Relaxed structures from a DFT study of the aqueous cleavage of the Si-O bond of Si(OH)3-OSO2OH (a cluster model of SiO2 in sulfuric acid) by water; 3 further explicit waters

They can include metastable forms and fragments. Learned potentials proposed many of the starting structures.

The reactants' complex (12 H, 11 O, 1 S and 1 Si atoms, singlet), relaxed in B3LYP-D4 in a continuum of water:
25
pbc="F F F"
O 3.313 0.416 -1.3
S 2.04 0.414 -0.616
O 2.137 0.425 0.838
O 1.104 1.425 -1.123
O 1.395 -0.999 -1.017
Si 0.078 -1.9 -0.518
O -1.263 -0.977 -0.6
O 0.274 -2.457 0.988
O -0.042 -3.131 -1.566
O 0.305 -0.333 2.747
O -1.72 0.644 1.461
O -0.691 2.73 0.502
O -1.25 0.817 -2.508
H -0.366 1.154 -2.254
H -1.35 -0.345 -1.381
H 0.288 -1.822 1.743
H 0.682 -3.769 -1.66
H 1.058 0.081 2.271
H 0.5 -0.289 3.696
H -1.673 -0.002 0.691
H -1.008 0.315 2.108
H -1.353 1.549 1.077
H -1.293 3.237 -0.066
H -1.149 0.477 -3.41
H -0.017 2.339 -0.104

The products' complex (12 H, 11 O, 1 S and 1 Si atoms, singlet), relaxed in B3LYP-D4 in a continuum of water:
25
pbc="F F F"
O 2.273 -1.355 -0.825
S 1.086 -1.992 -1.422
O 1.414 -3.116 -2.267
O 0.258 -2.623 -0.227
O 0.206 -0.993 -2.05
Si -2.115 0.143 0.342
O -0.91 -0.697 1.098
O -3.499 0.179 1.204
O -2.381 -0.633 -1.071
O 0.454 1.753 -1.526
O 0.941 0.733 2.476
O -1.711 1.712 0.184
O 2.2 1.017 0.208
H -0.167 -1.902 0.342
H -0.286 -0.203 1.686
H -3.91 -0.657 1.47
H -1.574 -0.849 -1.587
H 0.392 0.871 -1.958
H 0.644 2.398 -2.225
H 1.742 0.955 1.112
H 1.45 0.269 3.162
H 0.627 1.554 2.893
H -0.964 1.9 -0.43
H 2.276 0.068 -0.15
H 1.552 1.468 -0.44

An intermediate (12 H, 11 O, 1 S and 1 Si atoms, singlet), relaxed in B3LYP-D4 in a continuum of water:
25
pbc="F F F"
O 1.253 -1.796 -0.947
S 0.408 -1.027 -1.886
O -0.829 -1.731 -2.221
O 1.154 -0.57 -3.046
O -0.065 0.235 -1.089
Si 0.804 1.432 -0.15
O -0.469 1.544 0.917
O 2.106 0.536 0.298
O 0.935 2.57 -1.334
O -3.002 -1.253 -0.611
O -1.739 -0.667 1.519
O 0.122 -2.416 1.494
O 1.686 2.892 0.98
H 2.438 2.599 1.522
H -0.388 2.194 1.632
H 2.062 -0.404 0.026
H 0.541 2.327 -2.185
H -2.299 -0.91 0.683
H -2.273 -1.479 -1.238
H -1.291 0.217 1.32
H -0.982 -1.369 1.567
H 0.578 -2.259 0.633
H -3.54 -2.057 -0.531
H 0.797 -2.271 2.176
H 1.994 3.663 0.471

An intermediate (12 H, 11 O, 1 S and 1 Si atoms, singlet), relaxed in B3LYP-D4 in a continuum of water:
25
pbc="F F F"
O -2.272 0.319 -1.832
S -2.007 -0.53 -0.695
O -2.051 -1.955 -0.962
O -3.129 -0.267 0.393
O -0.734 -0.181 0
Si -0.083 1.48 0.9
O 0.951 0.356 1.603
O 0.414 2.862 1.751
O 0.333 1.937 -0.652
O -1.668 1.601 1.416
O 0.26 -3.337 -0.16
O 1.803 0.058 -2.034
O 1.985 -1.455 0.027
H -2.811 0.522 0.935
H 1.552 0.726 2.268
H 1.342 3.124 1.673
H 0.696 2.834 -0.718
H 1.309 -2.229 -0.062
H -1.87 2.369 1.972
H -0.581 -2.932 -0.469
H 0.487 -4.004 -0.828
H 1.27 -0.331 -2.745
H 1.238 0.768 -1.641
H 1.955 -0.923 -0.857
H 1.608 -0.812 0.714
